Relaxed structures from a DFT study of B on Si's site at the stacking fault on (110) in MoSi2 (I4/mmm)

They can include metastable forms and reference structures, such as a clean host or a free molecule. Learned potentials proposed many of the starting structures, and made any amorphous part.

A guest at one site (BMo44Si87), relaxed in r2SCAN:
132
Lattice="9.035 0 0 4.4965 7.8366 0 -2.2587 0 24.8242" pbc="T T T"
Si 1.115 0.645 1.184
Si 5.632 0.645 1.183
Mo 3.383 1.958 1.181
Mo 7.901 1.958 1.18
Si 5.651 3.271 1.183
Si 10.169 3.272 1.183
Si 3.363 4.563 1.183
Si 7.881 4.563 1.183
Mo 5.632 5.876 1.181
Mo 10.149 5.877 1.18
Si 7.9 7.19 1.183
Si 12.418 7.19 1.184
Mo 2.248 3.918 3.448
Mo 6.766 3.917 3.449
Mo 9.015 7.835 3.448
Mo 0.001 -0.001 3.45
Si 2.269 1.312 3.454
Si 6.787 1.312 3.452
Si 4.495 2.602 3.456
Si 9.015 2.603 3.452
Si 4.517 5.232 3.45
Si 9.036 5.232 3.452
Si 6.746 6.522 3.452
Si 11.265 6.523 3.455
Si 1.116 0.645 5.729
Si 5.629 0.644 5.72
Mo 3.381 1.956 5.72
Mo 7.9 1.958 5.717
Si 5.652 3.271 5.719
Si 10.172 3.27 5.722
Si 3.361 4.561 5.717
Si 7.88 4.561 5.717
Mo 5.632 5.876 5.716
Mo 10.15 5.878 5.718
Si 7.901 7.194 5.721
Si 12.424 7.194 5.734
Mo 0.015 0.005 8.006
Mo 4.514 0 7.99
Si 2.242 1.291 8.049
Si 6.795 1.309 7.986
Si 4.484 2.6 7.981
Si 9.012 2.599 7.981
Mo 2.247 3.914 7.982
Mo 6.764 3.916 7.983
Si 4.52 5.232 7.978
Si 9.039 5.231 7.981
Si 6.742 6.525 7.977
Si 11.265 6.528 7.992
Si 5.666 0.635 10.219
Mo 3.371 1.954 10.231
Mo 7.909 1.958 10.225
Si 1.106 3.212 10.199
Si 5.618 3.273 10.215
Si 3.383 4.572 10.213
Si 7.922 4.571 10.212
Mo 5.63 5.889 10.212
Mo 10.151 5.877 10.221
Si 3.404 7.22 10.222
Si 7.78 7.245 10.214
B 1.17 0.622 10.294
Si 5.611 7.24 12.331
Si 3.411 0.646 12.426
Si 7.918 0.649 12.423
Mo 1.124 1.943 12.387
Mo 5.64 1.962 12.424
Si 3.359 3.275 12.418
Si 7.877 3.275 12.411
Si 5.649 4.577 12.417
Si 10.169 4.557 12.403
Mo 3.374 5.879 12.422
Mo 7.885 5.883 12.417
Si 10.126 7.188 12.415
Mo 2.259 0.002 14.658
Mo 6.777 0.001 14.66
Si 0.018 1.312 14.659
Si 4.53 1.312 14.669
Si 2.232 2.603 14.655
Si 6.753 2.61 14.667
Mo 4.506 3.919 14.661
Mo 9.025 3.917 14.656
Si 2.261 5.23 14.664
Si 6.777 5.235 14.66
Si 4.49 6.53 14.651
Si 9.001 6.525 14.665
Si -1.145 0.644 16.929
Si 3.37 0.644 16.927
Mo 1.124 1.96 16.93
Mo 5.642 1.959 16.931
Si 3.394 3.274 16.93
Si 7.912 3.274 16.931
Si 1.103 4.563 16.93
Si 5.619 4.564 16.93
Mo 3.373 5.879 16.928
Mo 7.891 5.877 16.929
Si 5.642 7.192 16.929
Si 10.161 7.193 16.933
Mo 2.259 0 19.199
Mo 6.776 0 19.2
Si 0.011 1.314 19.198
Si 4.528 1.314 19.199
Si 2.238 2.604 19.199
Si 6.756 2.604 19.2
Mo 4.507 3.918 19.199
Mo 9.025 3.919 19.2
Si 2.259 5.233 19.198
Si 6.776 5.232 19.199
Si 4.486 6.523 19.199
Si 9.004 6.523 19.2
Si -1.144 0.645 21.469
Si 3.373 0.645 21.468
Mo 1.125 1.959 21.468
Mo 5.642 1.959 21.468
Si 3.393 3.273 21.468
Si 7.91 3.273 21.468
Si 1.104 4.564 21.468
Si 5.622 4.564 21.469
Mo 3.373 5.877 21.468
Mo 7.89 5.877 21.468
Si 5.641 7.191 21.468
Si 10.159 7.191 21.468
Mo 2.259 -0.001 23.736
Mo 6.777 -0.001 23.737
Si 0.01 1.313 23.738
Si 4.528 1.313 23.738
Si 2.239 2.604 23.738
Si 6.756 2.604 23.738
Mo 4.507 3.918 23.737
Mo 9.025 3.918 23.736
Si 2.258 5.231 23.738
Si 6.776 5.231 23.738
Si 4.487 6.522 23.738
Si 9.005 6.522 23.738

A guest at one site (BMo44Si87), relaxed in r2SCAN:
132
Lattice="9.035 0 0 4.4965 7.8366 0 -2.2587 0 24.8242" pbc="T T T"
Si 1.117 0.647 1.189
Si 5.634 0.647 1.187
Mo 3.385 1.96 1.183
Mo 7.902 1.959 1.181
Si 5.652 3.273 1.189
Si 10.17 3.273 1.186
Si 3.365 4.564 1.187
Si 7.879 4.563 1.192
Mo 5.632 5.879 1.181
Mo 10.15 5.878 1.181
Si 7.9 7.192 1.186
Si 12.419 7.192 1.187
Mo 0.003 0.001 3.448
Mo 4.519 0 3.448
Mo 2.25 3.919 3.448
Si 2.274 1.316 3.464
Si 6.786 1.318 3.457
Si 4.502 2.607 3.466
Si 9.015 2.605 3.454
Mo 6.765 3.918 3.45
Si 4.521 5.229 3.457
Si 9.034 5.232 3.452
Si 6.746 6.522 3.454
Si 11.266 6.524 3.451
Si 1.117 0.647 5.723
Si 5.631 0.65 5.717
Mo 3.395 1.967 5.733
Mo 7.9 1.961 5.714
Si 10.176 3.275 5.718
Si 3.365 4.561 5.717
Si 7.873 4.559 5.709
Mo 5.633 5.876 5.715
Mo 10.15 5.878 5.713
Si 7.905 7.197 5.718
Si 12.422 7.193 5.719
Si 5.623 3.256 5.798
Mo 4.522 0.022 7.978
Si 2.317 1.337 7.964
Si 6.729 1.356 7.966
B 4.366 2.551 7.984
Si 9.018 2.595 7.966
Mo 2.271 3.908 7.979
Mo 6.776 3.923 7.98
Si 4.53 5.15 7.965
Si 9.037 5.231 7.967
Si 6.735 6.536 7.965
Si 11.265 6.528 7.966
Mo 4.493 7.835 7.978
Si 5.574 3.245 10.103
Si 1.151 0.649 10.197
Si 5.666 0.646 10.206
Mo 3.391 1.968 10.195
Mo 7.901 1.961 10.214
Si 1.105 3.273 10.203
Si 3.398 4.565 10.207
Si 7.905 4.563 10.209
Mo 5.634 5.879 10.213
Mo 10.149 5.878 10.216
Si 3.352 7.192 10.199
Si 7.87 7.194 10.201
Si 7.921 0.646 12.417
Si 3.404 0.65 12.411
Mo 1.127 1.959 12.422
Mo 5.642 1.961 12.418
Si 3.367 3.269 12.414
Si 7.876 3.273 12.415
Si 5.653 4.549 12.391
Si 10.171 4.563 12.42
Mo 3.373 5.878 12.421
Mo 7.891 5.88 12.422
Si 5.612 7.19 12.417
Si 10.128 7.193 12.42
Mo 2.26 0.001 14.665
Mo 6.777 0.001 14.665
Si 0.014 1.312 14.671
Si 4.532 1.313 14.666
Si 2.237 2.608 14.67
Si 6.753 2.608 14.669
Mo 4.508 3.919 14.664
Mo 9.025 3.919 14.663
Si 2.263 5.231 14.67
Si 6.776 5.23 14.664
Si 4.485 6.525 14.669
Si 9.001 6.526 14.671
Si -1.145 0.645 16.938
Si 3.372 0.645 16.936
Mo 1.125 1.96 16.935
Mo 5.643 1.96 16.935
Si 3.396 3.275 16.936
Si 7.913 3.275 16.937
Si 1.103 4.563 16.937
Si 5.621 4.563 16.936
Mo 3.373 5.878 16.935
Mo 7.891 5.878 16.934
Si 5.644 7.193 16.936
Si 10.161 7.193 16.937
Mo 2.26 0.001 19.204
Mo 6.777 0.001 19.204
Si 0.012 1.315 19.205
Si 4.529 1.315 19.205
Si 2.239 2.605 19.205
Si 6.756 2.605 19.205
Mo 4.508 3.919 19.204
Mo 9.025 3.919 19.204
Si 2.26 5.233 19.205
Si 6.777 5.233 19.205
Si 4.487 6.523 19.205
Si 9.004 6.523 19.205
Si -1.143 0.646 21.474
Si 3.374 0.646 21.474
Mo 1.125 1.96 21.472
Mo 5.643 1.96 21.472
Si 3.394 3.274 21.474
Si 7.911 3.274 21.474
Si 1.105 4.565 21.474
Si 5.623 4.564 21.474
Mo 3.374 5.878 21.472
Mo 7.891 5.878 21.472
Si 5.642 7.192 21.474
Si 10.159 7.192 21.474
Mo 2.26 0 23.739
Mo 6.778 0.001 23.739
Si 0.011 1.314 23.744
Si 4.528 1.314 23.743
Si 2.24 2.605 23.743
Si 6.757 2.605 23.743
Mo 4.508 3.919 23.739
Mo 9.026 3.919 23.739
Si 2.259 5.233 23.743
Si 6.776 5.232 23.743
Si 4.488 6.523 23.743
Si 9.006 6.523 23.743

A guest at one site (BMo44Si87), relaxed in r2SCAN:
132
Lattice="9.035 0 0 4.4965 7.8366 0 -2.2587 0 24.8242" pbc="T T T"
Si 1.119 0.648 1.201
Si 5.632 0.646 1.19
Mo 3.382 1.959 1.184
Mo 7.901 1.959 1.182
Si 5.65 3.272 1.188
Si 10.172 3.27 1.192
Si 3.363 4.563 1.19
Si 7.883 4.565 1.187
Mo 5.632 5.878 1.182
Mo 10.151 5.879 1.182
Si 7.899 7.195 1.192
Si 12.421 7.193 1.197
Mo 4.518 0.001 3.446
Si 4.491 2.601 3.447
Mo 2.25 3.917 3.446
Mo 6.767 3.919 3.445
Mo 0.013 0.007 3.465
Si 2.239 1.296 3.531
Si 6.792 1.314 3.453
Si 9.019 2.603 3.452
Si 4.521 5.236 3.453
Si 9.037 5.233 3.455
Si 6.747 6.526 3.452
Si 11.267 6.525 3.46
B 0.981 0.567 5.7
Si 5.635 0.631 5.704
Mo 3.394 1.965 5.709
Mo 7.923 1.95 5.709
Si 10.183 3.19 5.702
Si 5.653 3.273 5.704
Si 3.352 4.573 5.703
Si 7.885 4.566 5.703
Mo 5.635 5.901 5.709
Mo 10.145 5.875 5.709
Si 7.836 7.243 5.703
Si 12.466 7.219 5.703
Si 2.239 1.294 7.877
Si 11.264 6.527 7.947
Mo 0.012 0.006 7.955
Mo 4.518 0.001 7.974
Si 6.794 1.312 7.953
Si 4.489 2.603 7.958
Si 9.017 2.605 7.954
Mo 2.25 3.917 7.973
Mo 6.767 3.918 7.975
Si 4.523 5.233 7.952
Si 9.039 5.231 7.951
Si 6.745 6.529 7.954
Si 5.663 0.648 10.203
Si 1.153 0.651 10.189
Mo 3.382 1.959 10.21
Mo 7.903 1.96 10.212
Si 1.107 3.269 10.2
Si 5.619 3.271 10.204
Si 3.395 4.564 10.201
Si 7.916 4.566 10.204
Mo 5.632 5.878 10.212
Mo 10.152 5.879 10.214
Si 3.355 7.191 10.194
Si 7.868 7.194 10.2
Si 3.404 0.647 12.419
Si 7.922 0.646 12.419
Mo 1.124 1.96 12.424
Mo 5.643 1.96 12.425
Si 3.363 3.272 12.417
Si 7.881 3.273 12.421
Si 5.653 4.566 12.422
Si 10.171 4.564 12.42
Mo 3.374 5.878 12.423
Mo 7.89 5.879 12.423
Si 5.611 7.195 12.416
Si 10.129 7.192 12.42
Mo 2.26 0.001 14.667
Mo 6.777 0.001 14.667
Si 0.013 1.313 14.674
Si 4.53 1.313 14.675
Si 2.236 2.608 14.674
Si 6.754 2.608 14.675
Mo 4.508 3.92 14.667
Mo 9.026 3.92 14.667
Si 2.262 5.231 14.674
Si 6.779 5.231 14.675
Si 4.485 6.526 14.674
Si 9.002 6.526 14.675
Si -1.146 0.645 16.942
Si 3.372 0.645 16.942
Mo 1.125 1.96 16.937
Mo 5.642 1.96 16.938
Si 3.395 3.275 16.942
Si 7.913 3.275 16.942
Si 1.103 4.563 16.942
Si 5.62 4.563 16.942
Mo 3.373 5.878 16.937
Mo 7.891 5.878 16.938
Si 5.644 7.193 16.942
Si 10.161 7.193 16.942
Mo 2.259 0.001 19.206
Mo 6.777 0.001 19.206
Si 0.011 1.315 19.21
Si 4.529 1.315 19.21
Si 2.238 2.605 19.21
Si 6.756 2.605 19.21
Mo 4.508 3.919 19.206
Mo 9.025 3.919 19.206
Si 2.259 5.233 19.21
Si 6.777 5.233 19.21
Si 4.487 6.523 19.21
Si 9.004 6.523 19.21
Si -1.143 0.646 21.479
Si 3.374 0.646 21.478
Mo 1.125 1.96 21.474
Mo 5.642 1.96 21.474
Si 3.393 3.273 21.479
Si 7.911 3.273 21.478
Si 1.105 4.564 21.478
Si 5.622 4.564 21.478
Mo 3.373 5.878 21.474
Mo 7.891 5.878 21.473
Si 5.642 7.192 21.478
Si 10.159 7.192 21.479
Mo 2.26 0 23.74
Mo 6.778 0.001 23.742
Si 0.01 1.314 23.748
Si 4.528 1.314 23.746
Si 6.758 2.605 23.747
Mo 4.508 3.919 23.74
Mo 9.025 3.919 23.74
Si 2.258 5.233 23.746
Si 6.777 5.233 23.746
Si 4.488 6.524 23.747
Si 9.006 6.524 23.748
Si 2.237 2.604 23.751

A guest at one site (BMo44Si87), relaxed in r2SCAN:
132
Lattice="9.035 0 0 4.4965 7.8366 0 -2.2587 0 24.8242" pbc="T T T"
B 0.988 0.572 1.176
Si 5.637 0.633 1.176
Mo 3.394 1.966 1.176
Mo 7.922 1.951 1.177
Si 10.18 3.189 1.175
Si 5.651 3.273 1.176
Si 3.354 4.575 1.176
Si 7.887 4.568 1.176
Mo 5.635 5.901 1.177
Mo 10.145 5.876 1.177
Si 7.832 7.243 1.175
Si 12.463 7.218 1.176
Si 2.238 1.296 3.347
Mo 0.012 0.007 3.419
Mo 4.517 0.001 3.438
Si 6.792 1.315 3.426
Si 4.491 2.601 3.432
Si 9.018 2.604 3.427
Mo 2.249 3.918 3.438
Mo 6.767 3.919 3.439
Si 4.52 5.236 3.426
Si 9.037 5.233 3.423
Si 6.747 6.527 3.427
Si 11.266 6.525 3.42
Si 1.117 0.647 5.677
Si 5.63 0.645 5.689
Mo 3.383 1.959 5.702
Mo 7.902 1.959 5.703
Si 5.653 3.273 5.691
Si 10.174 3.271 5.687
Si 3.362 4.562 5.689
Si 7.881 4.564 5.692
Mo 5.632 5.878 5.703
Mo 10.151 5.878 5.703
Si 7.901 7.196 5.687
Si 12.423 7.194 5.681
Mo 0.002 0 7.971
Si 2.272 1.311 7.953
Si 6.79 1.311 7.956
Si 4.493 2.605 7.951
Si 9.014 2.607 7.955
Mo 2.249 3.919 7.973
Mo 6.767 3.918 7.973
Si 4.52 5.23 7.956
Si 9.039 5.23 7.956
Si 6.744 6.525 7.955
Si 11.263 6.526 7.954
Mo 9.015 7.836 7.973
Si 1.147 0.647 10.209
Si 5.664 0.647 10.21
Mo 3.384 1.959 10.215
Mo 7.902 1.959 10.215
Si 1.104 3.272 10.209
Si 5.621 3.271 10.208
Si 3.395 4.565 10.21
Si 7.912 4.565 10.21
Mo 5.633 5.878 10.215
Mo 10.15 5.878 10.215
Si 3.353 7.19 10.208
Si 7.87 7.19 10.209
Si 3.405 0.647 12.429
Si 7.922 0.647 12.429
Mo 1.125 1.959 12.428
Mo 5.642 1.96 12.428
Si 3.363 3.272 12.428
Si 7.881 3.272 12.428
Si 5.653 4.565 12.429
Si 10.17 4.565 12.429
Mo 3.373 5.878 12.428
Mo 7.891 5.878 12.428
Si 5.611 7.191 12.428
Si 10.129 7.191 12.429
Mo 2.26 0.001 14.671
Mo 6.777 0.001 14.671
Si 0.013 1.313 14.684
Si 4.531 1.313 14.683
Si 2.237 2.608 14.684
Si 6.754 2.608 14.683
Mo 4.508 3.919 14.671
Mo 9.026 3.919 14.671
Si 2.262 5.231 14.683
Si 6.779 5.231 14.683
Si 4.485 6.526 14.683
Si 9.003 6.526 14.684
Mo 1.125 1.96 16.942
Mo 5.642 1.96 16.942
Mo 3.373 5.878 16.942
Mo 7.891 5.878 16.941
Si -1.146 0.645 16.952
Si 3.372 0.645 16.951
Si 3.395 3.275 16.951
Si 7.913 3.275 16.951
Si 1.103 4.563 16.951
Si 5.62 4.563 16.951
Si 5.644 7.193 16.951
Si 10.161 7.194 16.952
Mo 2.26 0 19.209
Mo 6.778 0.001 19.211
Si 0.011 1.315 19.22
Si 4.529 1.315 19.218
Si 2.236 2.604 19.223
Si 6.757 2.605 19.219
Mo 4.508 3.919 19.21
Mo 9.025 3.92 19.209
Si 2.259 5.234 19.218
Si 6.778 5.234 19.218
Si 4.487 6.524 19.219
Si 9.005 6.524 19.22
Si -1.14 0.648 21.497
Si 3.373 0.647 21.486
Mo 1.123 1.959 21.478
Mo 5.642 1.96 21.476
Si 3.392 3.273 21.484
Si 7.913 3.27 21.488
Si 1.105 4.564 21.486
Si 5.624 4.566 21.483
Mo 3.373 5.878 21.476
Mo 7.892 5.879 21.476
Si 5.64 7.196 21.488
Si 10.162 7.194 21.493
Mo 2.258 0.002 23.74
Si 4.532 1.314 23.749
Si 2.233 2.602 23.743
Si 6.76 2.604 23.748
Mo 4.508 3.919 23.738
Mo 9.025 3.918 23.74
Si 2.261 5.236 23.749
Si 4.488 6.527 23.748
Mo 6.788 0.007 23.759
Si -0.022 1.296 23.828
Si 6.777 5.233 23.752
Si 9.008 6.525 23.756

A guest at one site (BMo44Si87), relaxed in r2SCAN:
132
Lattice="9.035 0 0 4.4965 7.8366 0 -2.2587 0 24.8242" pbc="T T T"
Si 5.62 3.255 1.083
Si 1.118 0.648 1.156
Si 5.634 0.65 1.163
Mo 3.395 1.966 1.154
Mo 7.9 1.961 1.172
Si 10.174 3.273 1.162
Si 3.367 4.563 1.163
Si 7.874 4.561 1.168
Mo 5.632 5.877 1.173
Mo 10.149 5.878 1.174
Si 7.902 7.195 1.162
Si 12.419 7.192 1.159
Mo 0.002 0.001 3.437
Mo 4.518 0.001 3.436
Si 2.273 1.316 3.418
Si 6.786 1.318 3.423
Si 4.501 2.607 3.414
Si 9.014 2.605 3.425
Mo 2.249 3.919 3.436
Mo 6.765 3.918 3.435
Si 4.521 5.229 3.423
Si 9.034 5.232 3.427
Si 6.746 6.522 3.425
Si 11.265 6.524 3.428
Si 1.115 0.645 5.69
Si 5.631 0.645 5.692
Mo 3.385 1.96 5.703
Mo 7.902 1.959 5.704
Si 5.654 3.274 5.69
Si 10.172 3.274 5.693
Si 3.362 4.563 5.692
Si 7.877 4.561 5.687
Mo 5.632 5.878 5.704
Mo 10.149 5.878 5.704
Si 7.902 7.193 5.693
Si 12.421 7.193 5.693
Mo 0.001 0 7.974
Mo 4.518 0 7.974
Si 2.273 1.312 7.958
Si 6.79 1.312 7.959
Si 4.496 2.607 7.959
Si 9.013 2.607 7.959
Mo 2.249 3.918 7.974
Mo 6.766 3.918 7.974
Si 4.521 5.23 7.959
Si 9.037 5.229 7.959
Si 6.744 6.525 7.959
Si 11.261 6.525 7.96
Si 1.147 0.647 10.214
Si 5.664 0.647 10.214
Mo 3.384 1.959 10.217
Mo 7.902 1.959 10.217
Si 1.104 3.272 10.213
Si 5.622 3.272 10.213
Si 3.394 4.565 10.214
Si 7.912 4.565 10.214
Mo 5.633 5.878 10.217
Mo 10.15 5.878 10.217
Si 3.353 7.19 10.213
Si 7.87 7.19 10.213
Si 3.405 0.647 12.433
Si 7.922 0.647 12.434
Mo 1.125 1.96 12.43
Mo 5.642 1.96 12.43
Si 3.363 3.272 12.433
Si 7.88 3.272 12.433
Si 5.653 4.565 12.434
Si 10.17 4.565 12.433
Mo 3.373 5.878 12.43
Mo 7.891 5.878 12.43
Si 5.611 7.191 12.433
Si 10.128 7.191 12.433
Mo 2.26 0.001 14.673
Mo 6.778 0.001 14.673
Si 0.014 1.313 14.689
Si 4.531 1.313 14.688
Si 2.237 2.608 14.689
Si 6.754 2.608 14.688
Mo 4.508 3.919 14.673
Mo 9.025 3.919 14.673
Si 2.262 5.231 14.688
Si 6.778 5.23 14.688
Si 4.485 6.526 14.688
Si 9.002 6.526 14.688
Mo 1.126 1.96 16.945
Mo 5.643 1.959 16.943
Mo 3.373 5.879 16.943
Mo 7.891 5.878 16.943
Si -1.144 0.646 16.957
Si 3.372 0.646 16.955
Si 3.395 3.275 16.957
Si 7.913 3.275 16.954
Si 1.103 4.563 16.955
Si 5.618 4.562 16.96
Si 5.643 7.194 16.954
Si 10.162 7.194 16.955
Mo 2.259 0.001 19.211
Mo 6.778 0.002 19.211
Si 0.014 1.317 19.229
Si 4.527 1.319 19.224
Si 2.242 2.607 19.233
Si 6.755 2.605 19.222
Mo 4.506 3.918 19.212
Mo 9.025 3.919 19.211
Si 2.262 5.23 19.224
Si 6.775 5.232 19.22
Si 4.487 6.522 19.222
Si 9.006 6.525 19.219
Si -1.14 0.648 21.492
Si 3.375 0.65 21.484
Mo 1.136 1.966 21.493
Mo 5.642 1.961 21.475
Si 7.915 3.274 21.485
Si 1.108 4.564 21.484
Si 5.616 4.561 21.479
Mo 3.374 5.877 21.475
Mo 7.891 5.878 21.473
Si 5.644 7.195 21.485
Si 10.16 7.193 21.488
Si 3.361 3.255 21.564
Mo 2.262 0.024 23.736
Si 0.056 1.341 23.736
Si 4.46 1.366 23.736
B 2.112 2.532 23.736
Si 6.761 2.592 23.736
Mo 4.518 3.925 23.736
Mo 9.047 3.91 23.736
Si 2.27 5.148 23.736
Si 6.775 5.232 23.736
Si 4.478 6.534 23.736
Si 9.011 6.527 23.736
Mo 11.269 7.835 23.736
